Relaxed surfaces of GeFe3 (I4/mmm)

Miller indices refer to the conventional cell with roughly a = 3.7 Å, c = 7.1 Å. A slab's termination, or an adsorbate's site, needn't be the most stable one. Unless it was free, the lattice is the bulk crystal's, which may come from another functional.

A (112) slab (15 Fe and 5 Ge atoms, net moment 39.6 μB), relaxed in r2SCAN:
20
Lattice="4.3256 0 0 0 5.3595 0 0 0 22.5543" pbc="T T F"
Ge 0.015 0 6.856
Fe 0.04 2.68 7.031
Fe 2.183 1.324 7.187
Fe 2.183 4.036 7.187
Fe 0.607 1.321 9.105
Fe 0.607 4.038 9.105
Fe 2.794 0 9.237
Ge 2.774 2.68 9.22
Ge 1.005 0 11.277
Fe 3.168 1.342 11.277
Fe 1.005 2.68 11.277
Fe 3.168 4.017 11.277
Fe 3.542 0 13.317
Ge 3.562 2.68 13.334
Fe 1.404 1.321 13.449
Fe 1.404 4.038 13.449
Fe 4.153 1.324 15.367
Fe 4.153 4.036 15.367
Fe 1.97 2.68 15.524
Ge 1.996 0 15.698

A (001) slab (12 Fe and 4 Ge atoms, net moment 31.5 μB), relaxed in r2SCAN with the first 8 atoms held:
16
Lattice="3.7897 0 0 0 3.7897 0 0 0 26.0242" pbc="T T F"
Fe 1.895 0 10.465
Fe 0 1.895 10.465
Ge 0 0 12.163
Fe 1.895 1.895 12.163
Fe 1.895 0 13.861
Fe 0 1.895 13.861
Fe 0 0 15.559
Ge 1.895 1.895 15.559
Fe 1.895 0 7.091
Fe 0 1.895 7.091
Fe 0 0 8.772
Ge 1.895 1.895 8.797
Fe 1.895 0 17.207
Fe 0 1.895 17.207
Fe 1.895 1.895 18.752
Ge 0 0 18.904
